Relaxed structures: bilayer CuTe

The layers stand free in vacuum.

One layer alone (2 Cu and 2 Te atoms), relaxed in r2SCAN+rVV10:
4
Lattice="3.2055 0 0 0 3.9779 0 0 0 25.92" pbc="T T F"
Te 0 0 14.604
Cu 0 1.989 16.262
Cu 1.603 0 16.773
Te 1.603 1.989 18.43
